Relaxed crystal structures

ScRe4Si2 (Cmmm), relaxed in r2SCAN:
{"group": "Cmmm", "cell": {"a": 13.769, "b": 4.053, "c": 4.004}, "sites": [["Sc", "2a", 0, 0, 0], ["Re", "4g", 0.3072, 0, 0], ["Re", "4h", 0.1848, 0, 0.5], ["Si", "4h", 0.4154, 0, 0.5]]}
